Relaxed structures: amorphous SiO2/HfO2 with an oxide layer of 75% In and 25% Y

Each slab has the added oxide between SiO2 below and HfO2 above. Learned potentials melted, quenched and relaxed it. DFT then relaxed only its middle, for up to 12 steps.

A slab (Hf24In6O108Si24Y2), relaxed in r2SCAN:
164
Lattice="10.5 0 0 0 10.5 0 0 0 29" pbc="T T F"
O 2.17 0.05 5.203
O 4.675 0.869 5.228
O 9.89 1.242 5.162
O 7.197 1.579 5.405
O 4.207 8.718 5.564
O 5.341 3.475 5.683
Si 3.661 10.243 5.833
Si 0.76 0.581 5.855
Si 5.706 1.906 5.948
O 4.379 6.017 5.942
O 2.787 3.875 6.044
Si 8.631 1.666 6.155
Si 4.265 4.461 6.397
Si 4.683 7.5 6.555
O 0.191 9.733 6.562
O 8.65 3.185 6.744
O 0.354 4.46 6.713
O 1.183 1.843 6.781
O 6.298 7.531 6.816
Si 1.56 3.396 6.992
O 8.454 5.859 7.119
Si 9.352 4.511 7.348
O 8.646 0.603 7.398
O 3.704 10.429 7.458
O 5.608 1.663 7.565
Si 7.62 7.162 7.703
O 8.622 8.437 7.7
Si 9.533 9.768 7.705
O 3.813 7.754 7.911
O 4.452 4.374 8.021
Si 4.726 0.668 8.488
O 2.054 3.38 8.537
O 9.582 4.357 8.944
O 10.302 10.206 9.035
O 6.956 6.693 9.058
Si 3.246 4.313 9.161
Si 3.174 7.41 9.32
O 5.541 9.998 9.406
O 2.823 5.833 9.46
O 1.812 8.261 9.462
O 3.837 1.381 9.578
O 10.128 6.923 9.885
Si 9.655 5.381 10.259
O 4.188 7.927 10.446
Si 0.087 0.282 10.51
O 1.447 1.208 10.611
O 3.394 3.53 10.614
Si 6.851 6.415 10.639
Si 0.712 7.924 10.601
Si 5.386 8.978 10.703
Si 2.918 1.899 10.787
O 5.681 5.427 11.037
O 8.233 5.627 11.005
O 9.375 1.17 11.056
O 6.667 8.004 11.163
O 0.197 9.322 11.263
O 0.19 4.853 11.395
O 6.77 1.81 11.614
O 1.469 7.101 11.773
Y 5.545 3.55 12.026
O 5.021 9.689 12.131
Si 8.19 1.343 12.182
O 3.5 1.599 12.247
Si 0.792 5.85 12.569
O 8.211 10.418 13.004
O 8.673 2.508 13.204
In 3.191 10.27 13.23
O 1.906 5.063 13.412
O 10.159 6.494 13.516
O 4.428 4.332 13.671
In 6.416 9.306 13.702
O 1.302 9.859 13.698
O 7.029 4.412 13.872
Si 2.997 4.452 14.438
Hf 9.963 9.872 14.44
Si 8.007 3.233 14.501
O 5.373 7.644 14.723
O 4.614 10.214 14.791
O 2.617 2.951 14.896
O 7.985 8.893 14.947
In 5.676 5.588 14.998
O 10.053 1.049 15.243
O 9.289 3.875 15.283
O 7.066 2.28 15.439
In 10.026 5.858 15.404
O 3.575 5.427 15.655
In 0.662 2.699 15.834
Y 4.212 1.579 16.072
O 1.148 4.879 16.127
O 10.21 8.651 16.14
O 2.557 8.272 16.327
Hf 4.527 8.557 16.411
O 2.215 1.216 16.682
O 8.745 6.412 16.903
Hf 8.13 8.662 16.928
O 6.303 5.298 16.977
Hf 2.483 5.707 17.413
O 6.293 7.966 17.356
In 7.232 1.966 17.527
O 4.764 10.3 17.452
O 5.259 2.66 17.648
O 7.889 10.492 17.575
Si 7.738 5.343 17.671
Hf 1.194 8.754 17.674
O 0.376 2.822 17.935
O 8.321 3.87 17.97
O 4.037 6.995 17.956
O 0.055 10.413 18.067
O 0.88 6.83 18.17
Hf 1.573 1.238 18.543
O 2.988 4.218 18.49
O 2.516 9.804 18.833
O 8.57 8.49 18.942
O 7.695 6.107 19.124
Hf 5.668 6.885 19.098
O 8.267 1.712 19.389
Hf 4.479 3.26 19.443
Hf 9.653 3.213 19.461
Hf 4.373 10.415 19.5
Hf 9.172 10.393 19.479
O 3.151 1.676 19.619
Hf 9.746 6.907 19.562
O 5.398 5.028 19.943
O 5.574 1.488 20.005
O 10.423 5.028 19.974
O 0.255 8.581 20.02
O 5.45 8.665 19.971
O 0.187 1.498 20.079
O 4.247 3.308 21.643
O 9.498 3.302 21.639
O 4.239 6.817 21.647
O 9.491 6.812 21.64
O 4.237 10.315 21.644
O 9.488 10.312 21.637
O 1.525 3.309 21.831
O 6.774 3.31 21.831
O 1.518 6.812 21.838
O 6.766 6.813 21.841
O 1.516 10.313 21.838
O 6.765 10.311 21.839
Hf 0.403 1.562 22.123
Hf 5.653 1.562 22.126
Hf 0.408 5.057 22.122
Hf 5.657 5.059 22.128
Hf 0.402 8.562 22.124
Hf 5.651 8.563 22.132
Hf 2.99 3.31 23.225
Hf 8.242 3.307 23.222
Hf 2.988 6.812 23.229
Hf 8.241 6.81 23.224
Hf 2.986 10.313 23.228
Hf 8.238 10.31 23.224
O 4.281 1.562 23.601
O 9.531 1.557 23.597
O 4.285 5.061 23.596
O 9.536 5.056 23.59
O 4.28 8.567 23.604
O 9.532 8.562 23.595
O 1.839 1.565 23.653
O 7.091 1.563 23.652
O 1.845 5.059 23.651
O 7.097 5.058 23.652
O 1.839 8.562 23.651
O 7.092 8.561 23.654

A slab (Hf24In6O108Si24Y2), relaxed in r2SCAN:
164
Lattice="10.5 0 0 0 10.5 0 0 0 29" pbc="T T F"
O 2.688 8.373 5.228
O 8.114 7.74 5.325
O 5.634 8.903 5.267
O 0.233 7.231 5.549
O 8.917 5.226 5.56
O 9.83 2.774 5.772
O 2.514 5.866 5.897
Si 4.132 8.754 5.929
O 1.936 1.716 6.048
O 7.098 3.295 5.976
Si 9.237 6.753 5.988
Si 1.753 7.309 6.075
Si 7.04 8.724 6.072
O 4.581 2.198 6.237
O 4.945 4.82 6.218
Si 8.638 3.799 6.273
O 7.721 10.191 6.291
O 3.812 10.216 6.537
O 10.269 0.332 6.644
Si 0.407 1.832 6.599
Si 5.612 3.394 6.641
Si 3.354 1.25 6.749
Si 3.883 5.871 6.793
O 4.424 7.41 6.817
Si 8.854 0.055 7.403
O 9.16 6.843 7.611
O 6.888 8.104 7.593
O 1.863 7.658 7.695
O 8.757 3.938 7.9
O 0.353 2.418 8.138
O 5.71 3.415 8.246
O 3.043 1.366 8.317
O 8.46 1.379 8.253
O 3.432 5.638 8.348
O 9.001 9.326 8.448
Si 8.254 7.881 8.465
Si 9.342 2.672 8.731
Si 2.546 6.866 8.973
Si 3.581 1.745 9.79
Si 6.014 3.623 9.785
O 1.297 6.19 9.793
O 7.783 7.382 9.917
O 4.442 0.37 9.999
O 3.397 7.802 9.979
O 7.423 2.908 10.13
O 6.371 5.169 10.218
O 4.57 2.978 10.299
O 9.898 2.299 10.403
O 9.245 5.404 10.531
O 2.174 1.942 10.574
O 0.469 10.337 10.716
Si 7.712 5.981 10.754
Si 0.705 1.438 11.011
Si 0.178 6.104 10.965
O 10.306 7.678 11.339
Si 5.23 0.131 11.366
O 6.787 0.413 11.39
Si 3.532 8.058 11.585
Si 0.523 9.079 11.771
O 4.782 9.131 11.896
In 7.815 2.169 11.965
O 2.102 8.735 12.042
O 0.771 5.305 12.209
O 4.345 1.16 12.378
O 7.489 6.153 12.353
O 3.971 6.796 12.441
O 0.833 1.561 12.665
O 6.182 3.133 13.021
O 10.155 9.527 13.082
In 5.671 6.059 13.364
Si 5.347 1.856 13.517
O 8.854 2.56 13.713
In 2.531 1.18 13.949
O 6.209 0.585 13.978
In 0.94 4.537 14.004
Y 8.735 8.194 14.215
O 6.559 7.766 14.261
In 5.248 9.289 14.278
In 9.988 0.891 14.364
O 3.248 9.692 14.394
O 4.23 2.205 14.628
O 4.419 5.197 14.777
O 1.66 2.908 14.982
O 8.399 10.199 15.079
O 9.745 5.098 15.185
O 1.852 6.062 15.173
O 1.198 0.311 15.495
O 0.052 8.054 15.455
Hf 8.398 3.501 15.64
Si 3.384 6.001 15.762
Hf 1.998 8.888 15.838
O 6.725 4.681 16.028
O 3.858 7.581 15.986
O 7.008 1.949 16.125
O 9.816 2.232 16.202
Si 7.444 0.355 16.269
Y 4.93 3.328 16.308
O 6.126 9.829 16.323
Hf 10.426 6.418 16.628
Hf 1.203 2.172 16.962
O 3.392 5.005 17.053
O 8.631 7.051 17.252
O 3.086 9.758 17.266
O 1.609 7.456 17.361
O 3.256 2.25 17.452
O 8.348 0.199 17.59
O 8.664 4.304 17.592
Hf 4.985 8.857 17.61
Hf 6.839 5.442 17.926
O 0.923 3.744 18.226
O 6.013 7.235 18.165
O 0.871 0.794 18.404
O 5.359 4.175 18.483
O 4.997 10.319 18.855
Hf 3.152 0.494 19.024
Hf 3.339 4.077 18.981
O 10.42 6.184 18.976
Hf 9.47 0.311 19.191
Hf 8.739 7.613 19.223
O 10.376 8.804 19.161
Hf 9.683 4.088 19.276
Hf 1.492 7.531 19.322
O 8.948 2.263 19.559
O 7.971 5.661 19.697
O 2.578 5.791 19.727
O 2.814 2.333 19.848
O 2.53 9.194 19.779
O 7.978 9.341 19.789
O 3.997 0.513 21.4
O 9.246 0.515 21.399
O 3.992 4.023 21.398
O 9.243 4.015 21.4
O 3.998 7.515 21.398
O 9.247 7.518 21.397
O 1.47 0.517 21.595
O 6.721 0.516 21.591
O 1.467 4.016 21.595
O 6.717 4.017 21.594
O 1.473 7.518 21.589
O 6.722 7.518 21.597
Hf 2.583 2.267 21.884
Hf 7.834 2.267 21.884
Hf 2.586 5.768 21.882
Hf 7.834 5.767 21.883
Hf 2.59 9.268 21.883
Hf 7.839 9.267 21.884
Hf 0.001 0.514 22.983
Hf 5.254 0.515 22.982
Hf 5.247 4.017 22.981
Hf 10.497 4.015 22.983
Hf 0.004 7.516 22.979
Hf 5.251 7.516 22.983
O 1.147 2.265 23.411
O 3.957 2.272 23.352
O 6.397 2.265 23.407
O 9.206 2.267 23.356
O 1.148 5.767 23.405
O 3.954 5.77 23.358
O 6.396 5.765 23.408
O 9.207 5.77 23.354
O 1.154 9.265 23.406
O 3.962 9.266 23.358
O 6.403 9.268 23.409
O 9.213 9.268 23.357

A slab (Hf24In6O108Si24Y2), relaxed in r2SCAN:
164
Lattice="10.5 0 0 0 10.5 0 0 0 29" pbc="T T F"
O 8.064 9.692 5.178
O 6.904 7.275 5.419
O 8.141 2.042 5.619
O 1.685 6.778 5.689
O 9.667 7.594 5.694
O 1.143 9.414 5.683
O 4.306 6.373 5.816
Si 8.178 8.204 5.883
O 1.596 1.596 5.997
O 2.412 4.269 6.057
Si 8.206 0.493 6.173
Si 0.683 7.931 6.217
Si 2.838 5.842 6.343
O 10.346 3.455 6.372
Si 5.647 7.048 6.472
Si 0.858 0.258 6.565
Si 1.409 3.101 6.63
O 9.749 0.4 6.687
Si 8.802 3.103 6.696
O 8.108 4.556 6.871
O 5.395 8.51 7.201
O 6.993 0.261 7.268
O 7.948 8.412 7.504
O 6.148 6.028 7.62
O 0.767 7.976 7.847
O 2.857 6.079 7.937
Si 6.639 9.309 7.936
O 8.52 2.298 8.092
O 1.36 10.481 8.088
O 1.627 2.932 8.217
Si 7.375 5.182 8.188
Si 0.899 9.18 8.938
O 3.97 3.922 9.012
O 6.852 3.969 9.122
O 8.149 6.207 9.209
Si 3.371 5.424 9.334
Si 7.531 2.525 9.4
O 6.215 9.393 9.441
O 6.243 1.506 9.497
Si 2.511 3.305 9.52
O 10.074 9.693 9.774
O 2.012 4.795 10.035
O 1.87 8.461 10.075
Si 5.74 0.197 10.248
O 10.36 6.868 10.303
O 4.245 6.308 10.362
O 4.194 0.234 10.594
Si 8.81 6.673 10.578
O 2.633 2.219 10.665
O 8.232 2.434 10.815
Si 1.061 7.554 11.173
O 8.34 8.313 11.199
Si 9.673 9.517 11.328
O 5.805 7.91 11.609
O 6.584 10.387 11.634
Si 3.562 1.32 11.677
O 8.58 5.704 11.828
Si 4.93 6.566 11.827
O 0.283 8.644 12.107
Si 6.953 8.857 12.145
O 9.154 0.219 12.195
O 1.611 6.446 12.153
O 6.01 5.447 12.272
O 4.888 2.033 12.423
In 7.162 1.88 12.488
O 2.641 0.591 12.73
O 3.387 4.38 12.788
Si 7.468 5.159 12.924
O 3.901 6.865 13.035
Si 2.69 5.744 13.188
O 7.51 3.656 13.389
O 7.269 8.93 13.674
In 4.396 3.152 14.21
O 7.869 6.074 14.226
In 8.931 10.476 14.284
O 7.18 1.002 14.418
O 1.804 5.623 14.541
Y 10.173 6.518 14.725
O 9.887 8.775 14.678
In 2.502 0.685 14.755
O 2.35 2.743 14.809
O 1.933 9.366 15.206
In 5.918 9.97 15.24
O 4.47 0.995 15.511
O 5.022 4.5 15.648
O 5.471 7.974 15.62
In 6.44 6.123 15.74
O 10.331 0.469 15.756
O 10.281 4.714 15.942
Si 0.478 9.264 15.875
Hf 1.7 4.077 16.103
O 0.36 7.657 16.385
O 2.706 5.419 17.267
O 3.15 2.721 17.449
O 8.236 6.247 17.354
O 0.615 2.862 17.493
O 5.859 9.986 17.451
O 8.533 2.605 17.61
Y 4.429 8.085 17.614
O 8.547 9.635 17.593
O 0.557 9.67 17.588
O 3.225 9.883 17.606
O 5.725 2.671 17.72
O 5.541 6.076 17.683
Hf 9.658 0.897 17.868
Hf 4.404 1.012 17.907
Hf 4.472 4.299 17.913
Hf 9.592 4.396 17.916
Hf 9.667 7.866 18.108
O 0.149 6.092 18.286
O 2.82 7.765 19.087
Hf 7.069 9.681 19.141
Hf 7.11 2.644 19.178
Hf 1.837 2.668 19.199
Hf 1.875 6.014 19.206
Hf 6.989 6.196 19.165
Hf 1.895 9.666 19.162
O 8.14 4.478 19.337
O 8.222 0.886 19.385
O 2.997 0.997 19.445
O 0.43 0.94 19.489
O 3.048 4.346 19.494
O 8.147 7.873 19.462
O 5.66 8.016 19.517
O 5.676 0.888 19.603
O 5.67 4.427 19.62
O 0.392 4.173 19.651
O 0.378 8.175 19.677
O 1.566 2.674 21.279
O 6.822 2.671 21.287
O 1.571 6.17 21.279
O 6.822 6.164 21.284
O 1.566 9.667 21.278
O 6.816 9.673 21.286
O 4.292 2.67 21.472
O 9.542 2.674 21.483
O 4.294 6.17 21.48
O 9.543 6.173 21.476
O 4.29 9.673 21.481
O 9.536 9.67 21.47
Hf 0.152 0.92 21.759
Hf 5.407 0.922 21.77
Hf 0.157 4.424 21.764
Hf 5.409 4.419 21.767
Hf 0.156 7.924 21.76
Hf 5.405 7.921 21.767
Hf 2.819 2.67 22.863
Hf 8.07 2.671 22.873
Hf 2.818 6.169 22.866
Hf 8.072 6.17 22.868
Hf 2.816 9.67 22.865
Hf 8.07 9.669 22.867
O 1.52 0.92 23.231
O 6.773 0.924 23.246
O 1.521 4.425 23.241
O 6.773 4.42 23.245
O 1.523 7.922 23.235
O 6.775 7.92 23.237
O 3.961 0.925 23.291
O 9.214 0.916 23.287
O 3.963 4.416 23.286
O 9.216 4.425 23.292
O 3.964 7.919 23.291
O 9.217 7.923 23.288

A slab (Hf24In6O108Si24Y2), relaxed in r2SCAN:
164
Lattice="10.5 0 0 0 10.5 0 0 0 29" pbc="T T F"
O 3.106 8.949 5.072
O 0.48 10.253 5.101
O 5.95 8.423 5.223
O 4.925 0.256 5.552
Si 4.584 9.181 5.75
O 8.492 9.428 5.66
O 8.967 1.576 5.801
Si 1.683 9.349 5.795
O 7.892 6.78 5.898
Si 9.61 0.079 5.979
Si 7.364 8.308 6.067
O 0.907 7.991 6.188
O 6.48 2.259 6.315
O 8.209 4.13 6.491
O 10.202 5.732 6.611
Si 8.014 2.541 6.723
Si 5.309 1.259 6.756
Si 8.597 5.654 6.842
O 3.987 2.076 7.125
O 2.145 10.183 7.107
Si 0.682 6.831 7.267
O 4.511 8.769 7.344
O 10.131 0.107 7.537
O 2.105 6.207 7.638
O 7.072 8.589 7.65
O 5.833 0.377 8.019
Si 1.116 0.447 8.1
O 1.533 2.036 8.085
O 8.243 2.182 8.295
Si 3.064 2.583 8.323
Si 5.747 9.278 8.289
O 3.358 4.165 8.391
O 8.265 6.064 8.392
O 0.012 7.313 8.671
Si 2.675 5.5 8.958
Si 9.175 6.862 9.488
O 1.127 10.329 9.576
O 3.716 6.525 9.694
O 3.55 1.957 9.753
Si 8.498 2.679 9.777
O 9.954 3.383 9.82
O 5.267 8.79 9.753
O 1.548 5.026 9.975
O 8.39 8.036 10.232
O 7.283 3.63 10.301
Si 4.12 7.878 10.507
Si 0.2 4.548 10.662
O 9.666 5.809 10.661
O 2.741 8.687 10.825
O 8.547 1.449 10.872
Si 1.681 9.898 11.017
Si 3.486 1.778 11.367
O 2.341 0.684 11.71
Si 7.057 4.131 11.838
O 4.902 1.141 11.896
O 4.868 7.505 11.889
O 7.021 5.657 12.047
In 7.68 7.563 12.036
O 0.425 9.501 12.009
O 3.179 3.14 12.147
O 0.532 4.093 12.171
Si 8.538 1.79 12.444
O 5.896 3.378 12.638
O 8.445 3.442 12.606
Si 5.661 1.849 13.139
O 7.226 1.203 13.241
O 9.814 1.207 13.233
O 9.226 6.956 13.307
Si 10.461 10.175 13.423
In 9.813 5.037 13.507
Si 5.043 7.946 13.474
O 6.651 8.11 13.72
In 2.322 3.823 13.8
O 4.164 9.238 13.811
O 9.178 9.486 14.173
O 1.193 5.562 14.384
O 4.348 6.786 14.402
O 1.215 10.259 14.399
O 4.96 1.824 14.554
Y 2.59 8.556 15.056
O 0.971 2.886 15.203
Hf 8.97 7.675 15.181
Y 8.345 0.907 15.511
O 9.142 5.409 15.562
O 8.039 3.005 15.707
O 3.27 4.361 15.705
O 6.465 5.237 15.889
O 0.191 7.988 16.088
In 1.35 1.071 16.205
In 0.925 4.739 16.25
Hf 4.546 5.761 16.163
Si 7.865 4.504 16.255
O 3.068 10.329 16.315
In 4.825 0.914 16.368
O 6.717 0.035 16.564
O 10.006 0.273 16.731
O 3.465 7.514 16.833
O 7.931 8.067 16.795
O 8.195 4.61 17.834
Hf 10.233 8.944 17.862
O 4.684 2.25 17.983
O 1.754 2.002 18.094
O 1.571 4.843 18.14
O 4.509 5.04 18.097
Hf 6.731 9.119 18.097
O 1.554 9.695 18.349
O 4.903 10.158 18.284
Hf 3.4 8.762 18.469
Hf 3.167 3.458 18.597
O 8.531 9.677 18.679
O 5.514 7.653 18.777
O 0.176 7.376 18.967
O 9.44 2.357 19.305
Hf 8.335 3.982 19.653
O 3.029 7.248 19.687
Hf 1.627 0.787 19.774
Hf 5.099 1.16 19.791
O 6.881 2.222 19.816
Hf 1.265 6.017 19.797
Hf 4.88 6.041 19.796
Hf 8.456 0.794 19.905
O 3.266 2.159 20.145
O 3.229 10.109 20.24
O 6.594 10.164 20.198
O 3.159 4.791 20.27
O 10.119 4.846 20.305
O 6.572 4.957 20.281
O 10.321 10.411 20.298
O 1.421 0.878 21.931
O 4.922 0.878 21.935
O 8.422 0.879 21.935
O 1.423 6.13 21.941
O 4.922 6.126 21.938
O 8.426 6.13 21.938
O 1.426 3.602 22.13
O 4.925 3.599 22.132
O 8.425 3.603 22.135
O 4.926 8.849 22.129
O 1.425 8.851 22.133
O 8.424 8.851 22.131
Hf 3.175 4.716 22.42
Hf 6.675 4.715 22.42
Hf 10.175 4.718 22.422
Hf 3.176 9.963 22.415
Hf 6.676 9.965 22.418
Hf 10.174 9.966 22.416
Hf 1.425 2.127 23.517
Hf 4.924 2.127 23.521
Hf 8.425 2.127 23.521
Hf 1.424 7.38 23.525
Hf 4.924 7.378 23.522
Hf 8.424 7.379 23.522
O 3.174 0.832 23.886
O 6.675 0.831 23.892
O 10.174 0.832 23.888
O 3.174 3.273 23.945
O 6.673 3.273 23.947
O 10.177 3.273 23.945
O 3.176 6.082 23.894
O 6.675 6.083 23.891
O 10.174 6.084 23.896
O 3.176 8.524 23.946
O 6.673 8.524 23.946
O 10.174 8.526 23.945

A slab (Hf24In6O108Si24Y2), relaxed in r2SCAN:
164
Lattice="10.5 0 0 0 10.5 0 0 0 29" pbc="T T F"
O 5.563 3.87 5.251
O 8.309 4.967 5.265
O 2.836 3.386 5.485
O 0.028 6.51 5.524
O 0.514 9.245 5.64
O 0.252 3.848 5.748
O 1.137 1.319 5.942
Si 7.028 4.199 5.952
Si 9.777 5.136 5.987
O 6.629 0.207 6.145
Si 4.324 3.213 6.127
O 9.182 0.542 6.164
O 7.637 2.713 6.161
Si 1.472 2.885 6.221
O 4.456 1.588 6.255
O 4.326 9.26 6.304
Si 0.607 7.782 6.354
Si 0.201 0.11 6.475
Si 5.103 0.162 6.697
Si 7.81 1.194 6.66
O 2.194 7.564 6.673
O 6.644 5.121 7.247
Si 3.623 8.075 7.243
O 4.365 4.037 7.549
O 4.559 6.758 7.457
O 9.522 5.233 7.574
O 10.154 7.907 7.678
O 1.792 2.909 7.813
Si 5.218 5.362 8.016
O 0.399 10.289 8.097
O 5.194 0.178 8.305
O 7.838 1.337 8.262
O 3.38 8.829 8.669
Si 10.381 8.952 8.91
Si 9.85 4.385 9.002
O 2.58 0.878 9.098
Si 3.836 10.302 9.24
Si 1.753 2.313 9.293
O 8.375 3.811 9.338
O 0.22 3.013 9.482
Si 7.702 2.345 9.585
O 5.444 5.351 9.602
O 1.028 8.219 9.788
O 9.004 8.96 9.769
O 0.017 5.604 9.852
O 6.207 2.838 10.154
O 2.506 2.782 10.643
Si 0.712 6.855 10.598
O 8.534 1.553 10.726
Si 5.712 4.289 10.812
O 4.236 10.178 10.779
Si 9.166 8.793 11.387
O 1.892 6.393 11.536
O 4.183 4.41 11.582
O 10.004 7.404 11.648
O 10.087 10.082 11.743
O 6.717 4.826 11.912
Si 9.373 1.027 11.994
Si 2.947 3.398 12.049
O 4.858 7.91 12.087
Si 4.482 9.485 12.239
O 7.857 8.839 12.296
O 0.114 1.912 12.483
In 3.659 6.459 12.743
O 1.614 4.078 12.756
O 5.773 10.308 12.845
O 9.639 4.242 13.103
O 8.284 0.791 13.165
O 3.227 9.679 13.219
O 3.538 2.54 13.274
Si 7.269 9.984 13.332
Si 0.328 3.212 13.412
Y 0.341 6.206 13.473
In 7.659 4.75 13.663
O 2.277 7.265 14.113
O 8.827 6.519 14.167
O 3.958 4.972 14.381
Si 4.213 3.313 14.603
O 5.709 2.76 14.711
O 7.352 9.722 14.9
O 0.582 2.961 14.959
Hf 2.616 9.284 15.081
O 1.344 0.382 15.19
O 7.743 4.621 15.649
O 0.537 5.795 15.607
In 5.997 0.846 15.823
In 2.615 6.005 15.879
O 4.257 10.163 15.919
O 3.379 3.004 15.985
Y 9.442 10.371 15.989
Hf 9.107 6.086 16.133
O 7.961 1.469 16.24
O 0.785 8.69 16.27
Hf 1.526 1.917 16.395
O 3.513 7.815 16.35
O 8.303 7.752 16.765
In 7.586 3.247 17.298
O 10.445 1.367 17.437
O 5.52 2.025 17.594
O 9.129 4.777 17.75
O 2.849 5.123 17.728
Hf 4.267 8.964 17.824
O 6.125 10.021 17.823
O 2.508 10.228 17.838
O 5.94 4.572 17.965
O 9.423 9.577 18.122
Hf 4.171 3.46 18.186
Hf 0.927 8.838 18.22
O 2.337 2.403 18.292
Hf 7.55 8.603 18.392
O 5.64 7.56 18.512
O 0.377 6.97 18.799
O 2.743 7.887 18.94
O 7.781 2.037 19.11
In 9.45 0.836 19.359
Hf 6.066 0.97 19.392
Hf 2.306 6.01 19.444
Hf 2.706 0.873 19.53
Hf 9.472 5.622 19.512
Hf 6.149 5.844 19.483
O 7.953 7.054 19.537
O 4.371 2.185 19.8
O 4.31 10.083 19.807
O 4.192 4.995 19.902
O 0.854 10.28 19.892
O 0.774 4.746 20.021
O 7.614 10.016 19.977
O 7.726 4.654 20.062
O 6.005 0.748 21.609
O 2.5 0.751 21.61
O 9.503 0.752 21.61
O 2.509 6.001 21.623
O 6.008 6 21.623
O 9.511 6.006 21.629
O 2.504 3.474 21.814
O 6.007 3.473 21.811
O 9.506 3.478 21.818
O 2.508 8.721 21.807
O 6.007 8.719 21.807
O 9.508 8.724 21.815
Hf 0.757 4.592 22.111
Hf 4.256 4.589 22.103
Hf 7.756 4.592 22.108
Hf 0.758 9.84 22.091
Hf 4.257 9.838 22.089
Hf 7.756 9.837 22.093
Hf 2.503 1.999 23.198
Hf 6.005 1.999 23.196
Hf 9.503 1.999 23.199
Hf 2.51 7.255 23.205
Hf 6.007 7.253 23.206
Hf 9.509 7.256 23.211
O 0.752 0.705 23.566
O 4.255 0.706 23.561
O 7.753 0.705 23.566
O 0.754 3.146 23.632
O 4.254 3.147 23.627
O 7.753 3.147 23.631
O 0.765 5.959 23.586
O 4.26 5.958 23.578
O 7.758 5.958 23.583
O 0.761 8.402 23.625
O 4.258 8.403 23.626
O 7.756 8.401 23.627

A slab (Hf24In6O108Si24Y2), relaxed in r2SCAN:
164
Lattice="10.5 0 0 0 10.5 0 0 0 29" pbc="T T F"
O 8.124 0.929 5.224
O 9.106 3.44 5.424
O 7.974 6.078 5.368
O 7.489 8.835 5.441
O 5.513 0.102 5.537
O 0.269 1.223 5.496
Si 9.298 1.867 5.862
Si 7.098 10.354 5.885
O 2.879 0.58 6.036
O 4.642 2.486 6.129
Si 8.251 4.642 6.146
Si 7.268 7.373 6.121
O 5.643 7.14 6.161
O 6.774 4.021 6.346
O 1.047 9.253 6.3
Si 1.318 0.357 6.416
Si 4.408 0.924 6.42
O 4.247 4.987 6.383
O 2.831 7.26 6.48
Si 5.257 3.793 6.815
Si 4.265 6.544 6.803
Si 1.547 7.996 7.207
O 7.22 0.104 7.497
O 9.171 1.807 7.482
O 9.016 5.047 7.535
O 0.276 7.023 7.489
O 8.074 7.434 7.555
O 4.71 0.629 8.01
O 1.049 0.831 7.953
Si 9.333 6.546 8.109
O 5.75 8.758 8.314
O 5.366 3.629 8.428
O 4.401 6.579 8.425
Si 10.263 1.562 8.634
O 2.059 8.61 8.614
Si 6.03 10.327 8.551
O 2.837 3.448 8.987
O 0.243 2.889 9.396
Si 4.997 7.745 9.379
Si 4.345 3.364 9.604
O 9.746 0.462 9.691
O 9.266 6.629 9.723
O 6.447 0.368 9.982
Si 1.596 3.43 10.075
Si 2.339 8.659 10.204
O 3.965 8.638 10.257
O 4.41 1.955 10.433
O 1.242 4.882 10.612
O 5.886 7.086 10.568
O 4.737 4.443 10.756
O 1.783 7.297 10.857
O 1.731 9.923 10.956
Si 9.232 7.234 11.215
O 9.509 8.804 11.197
Si 9.637 10.427 11.19
O 2.081 2.557 11.364
Si 6.806 0.247 11.544
Si 1.341 6.031 11.736
O 8.336 0.687 11.777
Si 3.531 1.922 11.796
O 6.82 9.167 11.817
Si 6.392 7.657 12.005
O 10.236 6.333 12.143
O 7.862 6.832 12.075
O 6.998 3.754 12.164
Si 5.431 4.059 12.179
O 0.158 0.387 12.373
O 3.224 0.58 12.565
O 5.907 1.002 12.606
Si 1.744 10.311 12.702
O 4.258 3.001 12.831
O 2.162 5.691 13.044
In 8.572 4.769 13.051
O 5.165 5.22 13.23
O 2.087 8.788 13.188
O 10.069 3.531 13.355
O 5.573 7.626 13.394
In 10.168 1.684 14.1
O 1.473 0.583 14.293
Y 3.259 4.47 14.423
Hf 3.502 8.268 14.42
In 6.218 0.589 14.575
O 8.034 5.817 14.846
O 8.264 0.483 14.875
Hf 5.879 6.05 14.93
O 4.582 9.845 14.885
O 3.92 6.482 15.261
O 2.427 2.978 15.734
O 5.519 4.315 15.732
Y 3.068 0.783 15.899
O 5.244 1.687 16.039
O 9.422 8.625 15.99
O 2.386 8.777 15.969
O 9.792 2.08 16.164
Hf 8.488 7.044 16.408
O 6.544 7.416 16.359
Hf 9.087 10.488 16.637
Hf 5.379 3.125 17.396
O 0.573 10.298 17.446
O 0.222 4.76 17.499
O 7.341 9.739 17.594
Hf 9.367 3.175 17.724
In 2.023 3.53 17.712
O 3.96 9.952 17.705
O 7.356 3.912 17.815
O 3.917 4.553 17.774
In 5.491 8.459 17.895
Hf 2.042 8.779 17.907
O 3.413 1.991 18.098
O 8.675 1.37 18.326
O 8.707 6.479 18.298
O 3.542 7.463 18.425
O 0.758 7.508 18.668
O 0.503 2.528 18.804
O 5.853 1.653 18.959
O 5.922 6.765 19.054
Hf 7.345 0.272 19.346
Hf 4.075 0.603 19.331
Hf 7.307 5.35 19.327
Hf 0.223 5.775 19.264
Hf 4.029 5.769 19.326
In 0.283 0.567 19.375
O 2.072 4.901 19.709
O 2.204 10.011 19.729
O 9.139 4.461 19.846
O 5.604 9.678 19.826
O 5.56 4.401 19.869
O 9.105 9.847 19.909
O 0.364 0.484 21.483
O 3.863 0.491 21.48
O 7.364 0.491 21.482
O 0.367 5.734 21.487
O 3.864 5.742 21.484
O 7.363 5.744 21.487
O 0.366 3.208 21.677
O 3.865 3.216 21.68
O 7.368 3.217 21.675
O 0.364 8.458 21.668
O 3.865 8.465 21.682
O 7.363 8.465 21.68
Hf 2.114 4.33 21.969
Hf 5.616 4.334 21.965
Hf 9.118 4.332 21.968
Hf 2.113 9.578 21.961
Hf 5.614 9.582 21.967
Hf 9.115 9.581 21.962
Hf 0.364 1.741 23.068
Hf 3.863 1.743 23.065
Hf 7.365 1.747 23.064
Hf 0.364 6.995 23.066
Hf 3.864 6.993 23.071
Hf 7.364 6.997 23.071
O 2.113 0.448 23.433
O 5.611 0.453 23.436
O 9.113 0.451 23.435
O 2.117 5.701 23.441
O 5.612 5.703 23.439
O 9.115 5.703 23.44
O 2.112 2.89 23.497
O 5.617 2.894 23.49
O 9.115 2.893 23.494
O 2.109 8.143 23.492
O 5.615 8.145 23.499
O 9.118 8.145 23.491
